Relaxed crystal structures

Sr2NiMoO6 (I4/m), relaxed in PBE0:
{"group": "I4/m", "cell": {"a": 5.53, "c": 7.915}, "sites": [["Sr", "4d", 0, 0.5, 0.25], ["Ni", "2a", 0, 0, 0], ["Mo", "2b", 0, 0, 0.5], ["O", "4e", 0, 0, 0.2598], ["O", "8h", 0.2251, 0.2948, 0]]}
